Relaxed crystal structures

PtGe2 (Pnnm), relaxed in PBEsol:
{"group": "Pnnm", "cell": {"a": 5.773, "b": 6.214, "c": 2.918}, "sites": [["Pt", "2a", 0, 0, 0], ["Ge", "4g", 0.1667, 0.3714, 0]]}
